Relaxed crystal structures

YTiPt6 (P4/mmm), relaxed in r2SCAN:
{"group": "P4/mmm", "cell": {"a": 4.01, "c": 8.015}, "sites": [["Y", "1a", 0, 0, 0], ["Ti", "1b", 0, 0, 0.5], ["Pt", "1c", 0.5, 0.5, 0], ["Pt", "1d", 0.5, 0.5, 0.5], ["Pt", "4i", 0, 0.5, 0.2664]]}

Li6Pt2Cu (R-3m), relaxed in r2SCAN:
{"group": "R-3m", "cell": {"a": 7.322, "c": 7.745}, "sites": [["Li", "18f", 0.3316, 0, 0], ["Pt", "6c", 0, 0, 0.1744], ["Cu", "3b", 0, 0, 0.5]]}

Li6Pt2Cu (P6/mmm), relaxed in r2SCAN:
{"group": "P6/mmm", "cell": {"a": 4.233, "c": 7.762}, "sites": [["Cu", "1a", 0, 0, 0], ["Pt", "2e", 0, 0, 0.3267], ["Li", "2d", "1/3", "2/3", 0.5], ["Li", "4h", "1/3", "2/3", 0.1755]]}
